Relaxed structures: Fm-3m Cu(100) on Fm-3m PaAs(100)

5 cells of Cu(100) on 2 of PaAs(100), with [031] along [001]; the film is strained by +2.2% and +2.2% in the plane and −3.3% along its normal. The learned potential PET-MAD placed the film on the substrate, for up to three pairs of terminations. DFT then relaxed up to 6 Å on each side of the interface, with the rest of the substrate held and the rest of the film rigid, and the same atoms of each slab alone.

The interface (As8Cu35Pa8), relaxed in r2SCAN+rVV10:
51
Lattice="4.0782 4.0782 0 -4.0782 4.0782 0 0 0 34.56" pbc="T T F"
As 0.005 4.049 6.631
As 0.005 8.127 6.631
Pa -2.029 6.095 7.001
Pa 2.049 6.095 7.001
Pa -4.067 4.078 9.632
Pa 0.011 4.078 9.632
As -2.033 2.04 9.74
As -2.033 6.118 9.74
As 0 0.009 12.543
As 0.002 4.087 12.503
Pa -2.038 2.049 12.588
Pa 2.04 2.048 12.588
Pa -0.008 0.016 15.435
Pa -0.01 4.097 15.35
As -2.047 2.055 15.507
As 2.028 2.058 15.507
Cu 0.765 2.413 17.683
Cu -1.712 3.319 17.681
Cu 1.667 4.889 17.684
Cu -0.805 5.793 17.681
Cu -0.023 0.026 18.077
Cu -0.023 4.104 19.377
Cu -0.854 1.728 19.507
Cu 2.355 3.272 19.506
Cu -2.4 4.936 19.506
Cu 0.809 6.482 19.506
Cu -0.023 0.027 21.184
Cu 0.78 2.476 21.216
Cu -1.652 3.301 21.216
Cu 1.605 4.909 21.216
Cu -0.827 5.734 21.216
Cu -0.839 1.658 22.935
Cu 2.423 3.29 22.935
Cu -0.024 4.105 22.935
Cu -2.471 4.921 22.935
Cu 0.792 6.552 22.935
Cu -0.024 0.027 24.629
Cu 0.791 2.474 24.629
Cu -1.655 3.289 24.629
Cu 1.607 4.921 24.629
Cu -0.84 5.736 24.629
Cu -0.841 1.656 26.356
Cu 2.421 3.288 26.356
Cu -0.026 4.103 26.356
Cu -2.473 4.919 26.356
Cu 0.79 6.55 26.356
Cu -0.025 0.024 28.018
Cu 0.791 2.471 28.018
Cu -1.656 3.287 28.018
Cu 1.606 4.918 28.018
Cu -0.841 5.734 28.018

The strained slab of Fm-3m Cu(100) alone (Cu35), relaxed in r2SCAN+rVV10:
35
Lattice="4.0782 4.0782 0 -4.0782 4.0782 0 0 0 24" pbc="T T F"
Cu 0.777 2.484 6.885
Cu -1.67 3.3 6.885
Cu 4.039 4.116 6.885
Cu 1.592 4.931 6.885
Cu -0.854 5.747 6.885
Cu -0.855 1.669 8.553
Cu 2.408 3.3 8.553
Cu -0.039 4.116 8.553
Cu -2.486 4.931 8.553
Cu 0.777 6.563 8.553
Cu 0.777 2.485 10.278
Cu -1.67 3.301 10.278
Cu 4.039 4.116 10.278
Cu 1.592 4.932 10.278
Cu -0.854 5.747 10.278
Cu -0.854 1.669 11.998
Cu 2.408 3.301 11.998
Cu -0.039 4.116 11.998
Cu -2.486 4.932 11.998
Cu 0.777 6.563 11.998
Cu 0.777 2.485 13.692
Cu -1.67 3.3 13.692
Cu 4.039 4.116 13.692
Cu 1.592 4.932 13.692
Cu -0.855 5.747 13.692
Cu -0.856 1.667 15.419
Cu 2.406 3.299 15.419
Cu -0.04 4.114 15.419
Cu -2.487 4.93 15.419
Cu 0.775 6.561 15.419
Cu 0.776 2.482 17.081
Cu -1.671 3.298 17.081
Cu 4.038 4.114 17.081
Cu 1.591 4.929 17.081
Cu -0.856 5.745 17.081
